Relaxed structures from a DFT study of Mg in place of Ga at the 180° domain wall on (21-30) in wurtzite GaN

They can include metastable forms and reference structures, such as a clean host or a free molecule. Learned potentials proposed many of the starting structures, and made any amorphous part.

The defect with the wall at one place (Ga107MgN108, charge -1), relaxed in r2SCAN+rVV10:
216
Lattice="10.3488 0 0 0 8.4054 0 -0.0001 2.9988 28.1843" pbc="T T T"
N 2.778 0.243 0.389
N 7.952 0.243 0.389
Ga 4.754 0.26 0.398
Ga 9.928 0.261 0.397
N 0.19 2.031 0.739
Ga 2.166 2.013 0.743
N 5.364 2.031 0.741
Ga 7.34 2.012 0.744
N 2.772 5.656 1.438
N 7.946 5.656 1.438
Ga 4.752 5.661 1.453
Ga 9.926 5.662 1.45
Ga 2.144 7.443 1.747
Ga 7.318 7.443 1.748
N 0.204 7.452 1.756
N 5.378 7.452 1.758
Ga 4.729 2.649 2.45
Ga 9.903 2.649 2.447
N 2.787 2.651 2.451
N 7.961 2.651 2.451
N 0.2 4.442 2.796
Ga 2.144 4.447 2.794
N 5.374 4.442 2.801
Ga 7.318 4.447 2.795
N 2.781 8.051 3.484
Ga 4.728 8.055 3.497
N 7.955 8.052 3.484
Ga 9.902 8.055 3.494
N 0.194 1.447 3.83
Ga 2.143 1.444 3.841
N 5.369 1.448 3.835
Ga 7.317 1.444 3.841
N 2.781 5.046 4.526
Ga 4.728 5.047 4.54
N 7.955 5.047 4.527
Ga 9.903 5.048 4.532
N 0.194 6.848 4.865
Ga 2.144 6.849 4.875
N 5.368 6.849 4.871
Ga 7.319 6.849 4.875
N 2.781 2.046 5.565
Ga 4.73 2.046 5.575
N 7.955 2.046 5.565
Ga 9.905 2.046 5.57
N 0.195 3.846 5.9
Ga 2.144 3.847 5.92
N 5.368 3.846 5.915
Ga 7.317 3.847 5.92
N 2.781 7.449 6.601
Ga 4.73 7.448 6.614
N 7.955 7.449 6.602
Ga 9.906 7.448 6.609
N 0.194 0.843 6.943
Ga 2.143 0.844 6.96
N 5.369 0.844 6.953
Ga 7.319 0.845 6.961
N 2.784 4.446 7.643
N 7.954 4.447 7.644
Ga 9.906 4.446 7.642
Ga 4.732 4.446 7.661
N 0.194 6.245 7.978
Ga 2.142 6.247 7.995
N 5.368 6.25 7.991
Ga 7.316 6.248 7.995
N 2.782 1.442 8.682
Ga 4.73 1.446 8.696
N 7.958 1.442 8.683
Ga 9.909 1.446 8.688
N 0.196 3.248 9.001
Ga 2.14 3.242 9.039
N 5.37 3.244 9.036
Ga 7.318 3.242 9.039
Ga 4.729 6.848 9.742
Ga 9.907 6.839 9.731
N 2.788 6.851 9.716
N 7.961 6.852 9.717
N 0.2 8.627 10.044
Ga 2.14 8.645 10.085
N 5.375 8.646 10.07
Ga 7.318 8.646 10.085
N 2.796 3.844 10.758
N 7.968 3.847 10.76
Ga 9.917 3.844 10.768
Ga 4.729 3.853 10.791
N 0.186 5.64 11.079
Ga 2.162 5.63 11.082
N 5.361 5.641 11.086
Ga 7.343 5.634 11.083
N 2.783 9.262 11.777
Ga 4.752 9.29 11.792
N 7.952 9.263 11.78
Ga 9.938 9.29 11.766
N 0.205 2.626 12.046
Ga 2.142 2.632 12.142
N 5.382 2.649 12.136
Ga 7.359 2.634 12.143
N 2.237 6.246 12.915
Ga 0.253 6.267 12.942
Ga 5.435 6.269 12.934
N 7.402 6.252 12.917
Ga 2.838 8.017 13.273
N 4.818 8.039 13.275
Ga 8.036 8.016 13.274
N 10.007 8.054 13.26
N 2.321 3.24 13.947
Mg 0.226 3.249 13.974
Ga 5.426 3.259 13.988
N 7.418 3.254 13.983
Ga 2.864 5.019 14.268
N 4.816 5.059 14.296
Ga 8.058 5.052 14.285
N 9.958 5.131 14.309
N 2.223 8.645 14.99
Ga 5.458 8.649 14.982
N 7.395 8.641 14.987
Ga 0.271 8.653 14.995
Ga 2.863 2.048 15.306
N 4.82 2.033 15.348
Ga 8.057 2.033 15.34
N 9.96 1.98 15.411
Ga 0.276 5.647 16.015
N 2.232 5.643 16.022
N 7.395 5.648 16.036
Ga 5.455 5.652 16.029
Ga 2.862 7.441 16.366
Ga 8.051 7.442 16.37
N 9.993 7.44 16.399
N 4.812 7.45 16.379
Ga 0.274 2.625 17.066
N 2.23 2.637 17.07
Ga 5.455 2.642 17.07
N 7.395 2.643 17.082
Ga 2.859 4.44 17.397
N 4.811 4.444 17.416
Ga 8.044 4.442 17.403
N 9.992 4.438 17.42
N 2.229 8.046 18.112
Ga 5.455 8.048 18.101
N 7.403 8.049 18.112
Ga 0.277 8.05 18.108
Ga 2.865 9.848 18.445
N 4.814 9.846 18.464
Ga 8.047 9.85 18.451
N 9.992 9.845 18.49
Ga 0.279 5.042 19.137
N 2.229 5.044 19.148
Ga 5.455 5.044 19.137
N 7.404 5.045 19.151
Ga 2.867 6.845 19.485
N 4.817 6.845 19.497
Ga 8.043 6.846 19.486
N 9.992 6.843 19.504
Ga 0.282 10.449 20.195
N 2.232 10.448 20.195
Ga 5.455 10.448 20.184
N 7.403 10.448 20.197
Ga 2.868 3.845 20.524
N 4.818 3.844 20.536
Ga 8.044 3.845 20.526
N 9.992 3.846 20.542
Ga 0.281 7.446 21.224
N 2.231 7.446 21.23
Ga 5.456 7.446 21.22
N 7.405 7.447 21.23
Ga 2.869 9.247 21.569
N 4.819 9.246 21.58
Ga 8.044 9.248 21.571
N 9.993 9.245 21.589
Ga 0.282 4.445 22.263
N 2.231 4.445 22.268
Ga 5.456 4.444 22.26
N 7.405 4.445 22.268
Ga 2.869 6.246 22.607
N 4.818 6.245 22.615
Ga 8.044 6.246 22.608
N 9.993 6.245 22.619
Ga 0.281 9.847 23.311
N 2.232 9.848 23.312
Ga 5.455 9.847 23.306
N 7.405 9.848 23.313
Ga 2.871 3.244 23.643
Ga 8.046 3.245 23.643
N 4.819 3.245 23.653
N 9.993 3.245 23.656
Ga 0.282 6.848 24.342
N 2.231 6.843 24.347
Ga 5.457 6.847 24.34
N 7.405 6.844 24.347
Ga 2.872 8.642 24.686
N 4.819 8.645 24.698
Ga 8.046 8.642 24.686
N 9.993 8.645 24.701
Ga 0.281 3.845 25.387
N 2.225 3.85 25.381
Ga 5.456 3.844 25.386
N 7.399 3.85 25.381
Ga 2.871 5.643 25.732
N 4.813 5.641 25.729
Ga 8.045 5.643 25.732
N 9.987 5.641 25.73
N 2.221 9.246 26.424
N 7.395 9.246 26.424
Ga 0.281 9.255 26.435
Ga 5.456 9.255 26.434
Ga 2.847 11.036 26.729
N 4.827 11.041 26.743
Ga 8.021 11.036 26.729
N 10.001 11.041 26.743
Ga 0.259 6.279 27.438
N 2.235 6.261 27.44
Ga 5.433 6.279 27.438
N 7.409 6.26 27.441
Ga 2.846 8.032 27.784
N 4.821 8.049 27.793
Ga 8.019 8.031 27.784
N 9.995 8.048 27.792

The defect with the wall at one place (Ga107MgN108, charge -1), relaxed in r2SCAN+rVV10:
216
Lattice="10.3488 0 0 0 8.4054 0 -0.0001 2.9988 28.1843" pbc="T T T"
N 2.778 0.243 0.389
N 7.952 0.243 0.389
Ga 4.754 0.26 0.398
Ga 9.928 0.261 0.397
N 0.19 2.031 0.74
Ga 2.166 2.012 0.744
N 5.364 2.031 0.741
Ga 7.34 2.012 0.744
N 2.772 5.657 1.438
N 7.946 5.656 1.437
Ga 9.926 5.662 1.45
Ga 4.752 5.661 1.452
Ga 2.143 7.442 1.748
Ga 7.317 7.442 1.748
N 0.204 7.452 1.756
N 5.378 7.452 1.758
Ga 4.728 2.649 2.45
Ga 9.903 2.65 2.448
N 2.786 2.651 2.452
N 7.96 2.651 2.452
N 0.2 4.442 2.795
Ga 2.143 4.448 2.794
N 5.373 4.442 2.8
Ga 7.317 4.448 2.793
N 2.78 8.051 3.484
Ga 4.727 8.055 3.497
N 7.954 8.051 3.483
Ga 9.902 8.055 3.495
N 0.193 1.448 3.831
Ga 2.142 1.444 3.841
N 5.368 1.448 3.835
Ga 7.316 1.444 3.841
N 2.78 5.047 4.525
Ga 4.727 5.048 4.538
N 7.954 5.047 4.525
Ga 9.901 5.049 4.531
N 0.193 6.849 4.867
Ga 2.143 6.849 4.876
N 5.367 6.849 4.872
Ga 7.317 6.85 4.875
N 2.78 2.046 5.566
Ga 4.729 2.045 5.576
N 7.954 2.046 5.566
Ga 9.904 2.045 5.57
N 0.193 3.846 5.898
Ga 2.142 3.848 5.918
N 5.367 3.846 5.913
Ga 7.315 3.847 5.917
N 2.779 7.449 6.603
Ga 4.728 7.449 6.615
N 7.954 7.45 6.601
Ga 9.904 7.449 6.61
N 0.193 0.844 6.945
Ga 2.141 0.845 6.962
N 5.367 0.845 6.954
Ga 7.317 0.845 6.962
N 2.782 4.447 7.64
N 7.952 4.447 7.639
Ga 9.902 4.446 7.638
Ga 4.729 4.446 7.657
N 0.193 6.243 7.979
Ga 2.141 6.246 7.999
N 5.366 6.248 7.991
Ga 7.316 6.248 7.997
N 2.781 1.445 8.685
Ga 4.73 1.445 8.7
N 7.956 1.445 8.685
Ga 9.91 1.445 8.694
Ga 2.138 3.248 9.037
N 5.368 3.247 9.032
Ga 7.316 3.247 9.037
N 0.194 3.252 8.998
N 2.781 6.844 9.721
N 7.953 6.845 9.718
Ga 9.904 6.84 9.726
Ga 4.727 6.85 9.735
N 0.194 8.629 10.05
Ga 2.138 8.643 10.078
N 5.369 8.648 10.076
Ga 7.317 8.645 10.078
Ga 4.727 3.846 10.784
Ga 9.913 3.84 10.762
N 2.79 3.852 10.755
N 7.962 3.854 10.754
N 0.196 5.647 11.106
Ga 2.138 5.641 11.125
N 5.371 5.645 11.109
Ga 7.315 5.644 11.12
N 2.794 9.245 11.799
N 7.966 9.245 11.802
Ga 4.727 9.265 11.827
Ga 9.915 9.265 11.801
N 0.197 2.615 12.034
Ga 2.138 2.635 12.126
N 5.375 2.64 12.126
Ga 7.356 2.637 12.127
N 2.781 6.264 12.824
Ga 4.755 6.284 12.831
N 7.938 6.264 12.814
Ga 9.928 6.294 12.84
Ga 2.162 8.036 13.171
Ga 7.342 8.033 13.17
N 0.193 8.069 13.17
N 5.363 8.057 13.178
N 2.312 3.229 13.936
N 7.414 3.242 13.972
Mg 0.227 3.25 13.959
Ga 5.427 3.262 13.973
Ga 2.839 4.992 14.304
N 4.833 5.043 14.316
Ga 8.045 5.02 14.323
N 9.98 5.114 14.331
N 2.243 8.647 15.014
N 7.407 8.644 15.016
Ga 0.253 8.66 15.035
Ga 5.435 8.66 15.027
Ga 2.864 2.041 15.299
N 4.816 2.042 15.344
Ga 8.058 2.024 15.333
N 9.958 1.989 15.407
Ga 0.281 5.648 16.012
N 2.232 5.645 16.03
Ga 5.459 5.65 16.02
N 7.394 5.649 16.041
Ga 2.865 7.441 16.361
N 4.81 7.442 16.385
Ga 8.054 7.442 16.365
N 9.992 7.435 16.406
Ga 0.277 2.631 17.065
N 2.233 2.639 17.066
Ga 5.457 2.647 17.069
N 7.397 2.645 17.079
Ga 2.864 4.438 17.404
N 4.814 4.447 17.418
Ga 8.049 4.44 17.408
N 9.995 4.44 17.423
N 2.232 8.044 18.113
Ga 5.46 8.047 18.106
N 7.406 8.047 18.113
Ga 0.282 8.051 18.114
Ga 2.866 9.848 18.441
Ga 8.048 9.849 18.447
N 4.817 9.846 18.46
N 9.994 9.846 18.486
Ga 0.282 5.042 19.139
Ga 5.458 5.044 19.139
N 2.232 5.045 19.151
N 7.406 5.046 19.153
Ga 2.869 6.846 19.486
N 4.819 6.845 19.499
Ga 8.046 6.847 19.487
N 9.994 6.843 19.506
Ga 0.284 10.449 20.194
N 2.235 10.448 20.193
Ga 5.457 10.447 20.182
N 7.406 10.448 20.194
Ga 2.871 3.844 20.525
N 4.82 3.844 20.536
Ga 8.046 3.844 20.527
N 9.994 3.845 20.543
Ga 0.283 7.446 21.226
N 2.233 7.446 21.231
Ga 5.458 7.446 21.222
N 7.407 7.447 21.232
Ga 2.871 9.247 21.568
N 4.82 9.247 21.579
Ga 8.046 9.248 21.57
N 9.995 9.246 21.588
Ga 0.283 4.445 22.264
N 2.233 4.445 22.268
Ga 5.458 4.444 22.261
N 7.407 4.445 22.269
Ga 2.871 6.245 22.608
N 4.82 6.245 22.616
Ga 8.045 6.245 22.608
N 9.994 6.245 22.62
Ga 0.282 9.847 23.311
N 2.233 9.848 23.311
Ga 5.456 9.848 23.306
N 7.407 9.848 23.312
Ga 2.873 3.244 23.643
Ga 8.047 3.244 23.644
N 4.82 3.245 23.654
N 9.994 3.245 23.656
Ga 0.283 6.848 24.343
N 2.232 6.843 24.347
Ga 5.458 6.847 24.341
N 7.406 6.844 24.347
Ga 2.873 8.642 24.685
N 4.82 8.645 24.697
Ga 8.047 8.642 24.685
N 9.994 8.645 24.7
Ga 0.282 3.845 25.388
N 2.226 3.85 25.381
Ga 5.457 3.844 25.387
N 7.4 3.85 25.381
Ga 2.872 5.642 25.733
N 4.814 5.641 25.729
Ga 8.046 5.642 25.733
N 9.988 5.641 25.731
N 2.221 9.246 26.423
N 7.395 9.246 26.423
Ga 0.282 9.255 26.435
Ga 5.456 9.255 26.433
Ga 2.848 11.036 26.729
N 4.828 11.041 26.743
Ga 8.022 11.036 26.729
N 10.002 11.041 26.743
Ga 0.259 6.279 27.438
N 2.236 6.26 27.441
Ga 5.433 6.279 27.438
N 7.409 6.26 27.441
Ga 2.846 8.032 27.784
N 4.822 8.049 27.792
Ga 8.019 8.031 27.783
N 9.995 8.049 27.791

The defect with the wall at one place (Ga107MgN108, charge -1), relaxed in r2SCAN+rVV10:
216
Lattice="10.3488 0 0 0 8.4054 0 -0.0001 2.9988 28.1843" pbc="T T T"
N 2.782 0.243 0.391
N 7.956 0.243 0.391
Ga 4.758 0.26 0.4
Ga 9.932 0.26 0.4
N 0.194 2.031 0.742
Ga 2.17 2.012 0.746
N 5.368 2.031 0.742
Ga 7.344 2.013 0.746
N 2.776 5.657 1.44
N 7.949 5.656 1.44
Ga 4.756 5.662 1.454
Ga 9.93 5.662 1.453
Ga 2.147 7.443 1.75
Ga 7.321 7.443 1.75
N 0.208 7.452 1.759
N 5.382 7.452 1.76
Ga 9.907 2.65 2.45
Ga 4.732 2.649 2.451
N 2.79 2.651 2.454
N 7.964 2.651 2.454
N 0.203 4.442 2.799
Ga 2.147 4.448 2.796
N 5.377 4.442 2.802
Ga 7.321 4.448 2.796
N 2.784 8.052 3.486
Ga 4.731 8.055 3.499
N 7.958 8.052 3.487
Ga 9.905 8.055 3.498
N 0.197 1.448 3.833
Ga 2.146 1.445 3.843
N 5.372 1.448 3.836
Ga 7.32 1.445 3.843
N 2.784 5.048 4.527
Ga 4.731 5.048 4.54
N 7.958 5.047 4.528
Ga 9.905 5.049 4.535
N 0.197 6.849 4.87
Ga 2.147 6.85 4.878
N 5.371 6.849 4.874
Ga 7.322 6.85 4.879
N 2.784 2.047 5.567
Ga 4.733 2.046 5.576
N 7.958 2.047 5.567
Ga 9.908 2.046 5.572
N 0.197 3.847 5.904
Ga 2.146 3.849 5.92
N 5.371 3.847 5.914
Ga 7.32 3.848 5.921
Ga 4.733 7.45 6.617
N 7.958 7.449 6.606
Ga 9.908 7.45 6.614
N 2.784 7.45 6.605
N 0.197 0.845 6.946
Ga 2.145 0.846 6.962
N 5.371 0.845 6.953
Ga 7.321 0.846 6.963
N 2.786 4.449 7.643
N 7.957 4.448 7.644
Ga 9.906 4.448 7.645
Ga 4.733 4.447 7.657
N 0.197 6.245 7.984
Ga 2.146 6.248 8.001
N 5.371 6.249 7.993
Ga 7.321 6.248 8.003
N 2.784 1.447 8.685
Ga 4.733 1.446 8.697
N 7.96 1.445 8.684
Ga 9.912 1.446 8.694
Ga 2.142 3.25 9.041
N 5.374 3.246 9.03
Ga 7.324 3.247 9.046
N 0.196 3.251 9.006
N 2.787 6.849 9.724
Ga 4.736 6.849 9.741
N 7.958 6.846 9.726
Ga 9.91 6.841 9.735
N 0.197 8.635 10.052
Ga 2.141 8.649 10.078
Ga 7.322 8.649 10.079
N 5.373 8.651 10.07
N 7.958 3.843 10.766
Ga 9.915 3.839 10.769
N 2.794 3.853 10.756
Ga 4.735 3.852 10.772
N 0.196 5.649 11.113
Ga 2.141 5.644 11.117
N 5.376 5.65 11.117
Ga 7.325 5.641 11.123
N 2.797 9.248 11.799
Ga 4.734 9.252 11.818
N 7.963 9.252 11.799
Ga 9.915 9.267 11.802
N 0.229 2.62 12.059
Ga 2.131 2.64 12.145
N 5.368 2.643 12.143
Ga 7.323 2.643 12.183
N 2.8 6.252 12.84
N 7.966 6.244 12.851
Ga 4.733 6.262 12.866
Ga 9.914 6.264 12.878
Ga 2.155 8.037 13.157
N 5.367 8.047 13.169
Ga 7.35 8.036 13.163
N 0.182 8.063 13.162
N 7.877 3.239 13.888
N 2.773 3.263 13.86
Ga 4.761 3.282 13.866
Mg 9.963 3.269 13.87
Ga 2.147 5.042 14.208
Ga 7.35 5.01 14.215
N 0.214 5.133 14.237
N 5.357 5.06 14.223
N 2.236 8.637 15.006
N 7.408 8.641 15.011
Ga 0.251 8.654 15.026
Ga 5.439 8.671 15.011
Ga 2.829 2.013 15.348
Ga 8.053 2.014 15.347
N 4.808 2.031 15.359
N 9.992 1.974 15.427
N 2.26 5.648 16.071
Ga 0.267 5.659 16.06
Ga 5.433 5.661 16.061
N 7.411 5.651 16.062
Ga 2.872 7.436 16.36
Ga 8.049 7.436 16.359
N 9.984 7.436 16.404
N 4.812 7.454 16.38
Ga 0.278 2.627 17.071
N 2.228 2.644 17.08
Ga 5.465 2.645 17.054
N 7.401 2.643 17.079
Ga 2.874 4.438 17.408
N 4.819 4.438 17.424
Ga 8.05 4.438 17.4
N 9.993 4.433 17.43
N 2.234 8.048 18.112
N 7.409 8.047 18.112
Ga 0.283 8.053 18.114
Ga 5.464 8.053 18.106
Ga 2.873 9.846 18.451
Ga 8.05 9.847 18.451
N 9.995 9.844 18.495
N 4.822 9.851 18.46
Ga 0.287 5.04 19.146
Ga 5.465 5.043 19.145
N 2.236 5.041 19.157
N 7.412 5.042 19.153
Ga 2.871 6.844 19.485
N 4.822 6.845 19.496
Ga 8.048 6.844 19.485
N 9.998 6.841 19.506
Ga 0.288 10.447 20.2
N 2.238 10.448 20.198
Ga 5.462 10.448 20.183
N 7.409 10.448 20.197
Ga 2.874 3.844 20.531
N 4.824 3.844 20.539
Ga 8.049 3.843 20.528
N 9.998 3.844 20.547
Ga 0.287 7.445 21.227
N 2.237 7.445 21.232
Ga 5.462 7.445 21.221
N 7.411 7.445 21.231
Ga 2.875 9.246 21.572
N 4.824 9.246 21.58
Ga 8.049 9.246 21.571
N 9.998 9.244 21.592
Ga 0.287 4.444 22.268
N 2.237 4.444 22.273
Ga 5.462 4.443 22.264
N 7.411 4.444 22.271
Ga 2.875 6.245 22.609
N 4.824 6.244 22.616
Ga 8.049 6.245 22.609
N 9.998 6.244 22.621
Ga 0.286 9.846 23.314
N 2.237 9.847 23.314
Ga 5.46 9.846 23.307
N 7.41 9.847 23.314
Ga 2.876 3.243 23.647
Ga 8.051 3.243 23.646
N 4.824 3.244 23.656
N 9.998 3.244 23.66
Ga 0.287 6.847 24.345
N 2.236 6.843 24.349
Ga 5.462 6.847 24.342
N 7.41 6.843 24.349
Ga 2.877 8.641 24.688
N 4.824 8.645 24.699
Ga 8.051 8.641 24.688
N 9.998 8.644 24.703
Ga 0.286 3.844 25.391
N 2.23 3.849 25.384
Ga 5.461 3.843 25.389
N 7.404 3.849 25.383
Ga 2.875 5.642 25.734
N 4.817 5.64 25.731
Ga 8.049 5.642 25.734
N 9.992 5.64 25.733
N 2.225 9.245 26.426
N 7.399 9.245 26.426
Ga 0.286 9.254 26.438
Ga 5.46 9.254 26.435
Ga 2.852 11.035 26.732
N 4.832 11.04 26.745
Ga 8.026 11.035 26.732
N 10.006 11.04 26.746
Ga 0.263 6.279 27.44
N 2.239 6.26 27.443
Ga 5.437 6.279 27.439
N 7.413 6.26 27.442
Ga 2.85 8.031 27.786
N 4.825 8.049 27.794
Ga 8.023 8.031 27.786
N 9.999 8.048 27.795

The defect with the wall at one place (Ga107MgN108, charge -1), relaxed in r2SCAN+rVV10:
216
Lattice="10.3488 0 0 0 8.4054 0 -0.0001 2.9988 28.1843" pbc="T T T"
N 2.782 0.243 0.391
N 7.956 0.243 0.391
Ga 4.758 0.26 0.4
Ga 9.932 0.26 0.399
N 0.194 2.031 0.742
Ga 2.17 2.012 0.746
N 5.368 2.031 0.743
Ga 7.344 2.012 0.746
N 2.776 5.656 1.441
N 7.95 5.656 1.44
Ga 4.756 5.661 1.455
Ga 9.93 5.662 1.453
Ga 7.321 7.442 1.75
Ga 2.147 7.442 1.75
N 0.208 7.452 1.758
N 5.382 7.452 1.76
Ga 4.732 2.649 2.452
Ga 9.907 2.649 2.45
N 2.79 2.651 2.454
N 7.964 2.651 2.454
N 0.203 4.442 2.799
Ga 2.147 4.448 2.797
N 5.378 4.442 2.803
Ga 7.321 4.448 2.796
N 2.784 8.051 3.486
Ga 4.731 8.055 3.499
N 7.958 8.051 3.486
Ga 9.905 8.055 3.497
N 0.197 1.448 3.833
Ga 2.146 1.444 3.843
N 5.372 1.448 3.837
Ga 7.32 1.444 3.843
N 2.784 5.047 4.529
Ga 4.731 5.047 4.54
N 7.958 5.047 4.528
Ga 9.905 5.048 4.535
N 0.197 6.849 4.869
Ga 2.147 6.849 4.878
N 5.371 6.849 4.873
Ga 7.322 6.849 4.878
N 2.784 2.046 5.568
Ga 4.733 2.045 5.577
N 7.958 2.046 5.567
Ga 9.908 2.046 5.573
N 0.197 3.846 5.905
Ga 2.146 3.847 5.921
N 5.371 3.846 5.915
Ga 7.32 3.847 5.921
N 2.784 7.45 6.604
Ga 4.733 7.449 6.616
N 7.958 7.449 6.604
Ga 9.908 7.449 6.613
N 0.197 0.844 6.948
Ga 2.145 0.845 6.963
N 5.371 0.844 6.954
Ga 7.321 0.845 6.963
N 2.785 4.447 7.644
N 7.957 4.447 7.643
Ga 9.906 4.446 7.646
Ga 4.733 4.446 7.658
N 0.197 6.245 7.982
Ga 2.145 6.247 8
N 5.371 6.247 7.991
Ga 7.32 6.247 8
N 2.784 1.446 8.687
Ga 4.733 1.445 8.698
N 7.96 1.445 8.684
Ga 9.912 1.446 8.695
Ga 2.142 3.248 9.043
N 5.374 3.245 9.032
Ga 7.324 3.246 9.045
N 0.196 3.25 9.01
N 2.786 6.847 9.721
Ga 4.734 6.847 9.737
N 7.958 6.846 9.721
Ga 9.909 6.84 9.731
N 0.196 8.634 10.055
Ga 2.142 8.647 10.083
N 5.374 8.647 10.071
Ga 7.324 8.649 10.083
Ga 4.735 3.847 10.778
N 7.958 3.846 10.765
Ga 9.917 3.836 10.776
N 2.793 3.852 10.761
Ga 2.141 5.647 11.117
Ga 7.326 5.645 11.119
N 0.195 5.651 11.109
N 5.376 5.65 11.114
N 2.793 9.239 11.804
N 7.958 9.246 11.803
Ga 4.733 9.251 11.812
Ga 9.915 9.268 11.8
N 0.226 2.622 12.073
Ga 2.133 2.636 12.144
N 5.36 2.643 12.152
Ga 7.318 2.644 12.169
N 2.796 6.256 12.837
N 7.962 6.253 12.844
Ga 4.732 6.252 12.858
Ga 9.915 6.256 12.87
Ga 2.136 8.045 13.2
N 5.383 8.047 13.193
Ga 7.327 8.046 13.202
N 0.197 8.065 13.186
N 2.786 3.24 13.888
N 7.897 3.239 13.887
Mg 9.923 3.248 13.906
Ga 4.728 3.253 13.905
Ga 2.147 5.039 14.197
N 5.346 5.048 14.214
Ga 7.341 5.017 14.194
N 0.21 5.12 14.225
N 2.79 8.654 14.905
Ga 4.757 8.681 14.906
N 7.947 8.655 14.916
Ga 9.936 8.679 14.921
Ga 7.342 2.035 15.239
N 0.216 1.985 15.333
Ga 2.15 2.019 15.256
N 5.352 2.044 15.272
N 7.403 5.639 16.048
Ga 0.263 5.666 16.044
Ga 5.431 5.661 16.048
N 2.252 5.642 16.061
Ga 2.848 7.413 16.394
N 4.828 7.435 16.404
Ga 8.02 7.407 16.395
N 9.986 7.424 16.422
Ga 0.269 2.638 17.112
N 7.413 2.646 17.101
N 2.261 2.657 17.112
Ga 5.434 2.654 17.104
Ga 2.878 4.439 17.404
N 4.818 4.448 17.425
Ga 8.053 4.431 17.391
N 9.991 4.439 17.424
N 7.402 8.049 18.119
Ga 0.283 8.053 18.103
N 2.229 8.054 18.116
Ga 5.463 8.05 18.102
Ga 8.048 9.847 18.445
Ga 2.874 9.85 18.449
N 4.818 9.841 18.471
N 9.989 9.84 18.491
Ga 0.288 5.048 19.143
N 7.413 5.045 19.148
Ga 5.467 5.05 19.146
N 2.236 5.049 19.157
Ga 2.872 6.847 19.491
N 4.822 6.848 19.501
Ga 8.051 6.843 19.49
N 9.998 6.847 19.506
Ga 0.288 10.448 20.2
N 2.237 10.448 20.201
Ga 5.464 10.448 20.191
N 7.41 10.447 20.197
Ga 2.873 3.846 20.526
N 4.824 3.845 20.537
Ga 8.049 3.844 20.524
N 9.998 3.845 20.541
Ga 0.287 7.447 21.226
N 2.237 7.449 21.234
Ga 5.462 7.447 21.224
N 7.411 7.447 21.232
Ga 2.874 9.249 21.574
N 4.824 9.247 21.584
Ga 8.049 9.248 21.572
N 9.998 9.246 21.591
Ga 0.287 4.445 22.265
N 2.237 4.446 22.272
Ga 5.462 4.444 22.263
N 7.411 4.445 22.269
Ga 2.874 6.246 22.61
N 4.824 6.245 22.618
Ga 8.049 6.245 22.61
N 9.998 6.245 22.621
Ga 0.286 9.848 23.314
N 2.236 9.849 23.317
Ga 5.461 9.848 23.31
N 7.41 9.848 23.315
Ga 2.876 3.245 23.646
Ga 8.05 3.245 23.645
N 4.824 3.246 23.656
N 9.998 3.246 23.657
Ga 0.287 6.848 24.344
N 2.236 6.844 24.35
Ga 5.462 6.847 24.343
N 7.41 6.843 24.349
Ga 2.876 8.642 24.689
N 4.824 8.645 24.7
Ga 8.051 8.642 24.688
N 9.998 8.645 24.703
Ga 0.286 3.845 25.39
Ga 5.461 3.844 25.389
N 7.404 3.85 25.382
N 2.23 3.85 25.384
Ga 2.875 5.643 25.735
N 4.817 5.641 25.732
Ga 8.05 5.642 25.734
N 9.992 5.641 25.732
N 2.225 9.246 26.427
N 7.399 9.245 26.426
Ga 0.286 9.255 26.438
Ga 5.46 9.255 26.436
Ga 2.852 11.036 26.732
N 4.832 11.041 26.745
Ga 8.026 11.036 26.731
N 10.006 11.041 26.745
Ga 0.263 6.279 27.44
N 2.239 6.261 27.443
Ga 5.437 6.279 27.44
N 7.413 6.26 27.443
Ga 2.85 8.032 27.787
N 4.825 8.049 27.795
Ga 8.024 8.031 27.786
N 9.999 8.049 27.794
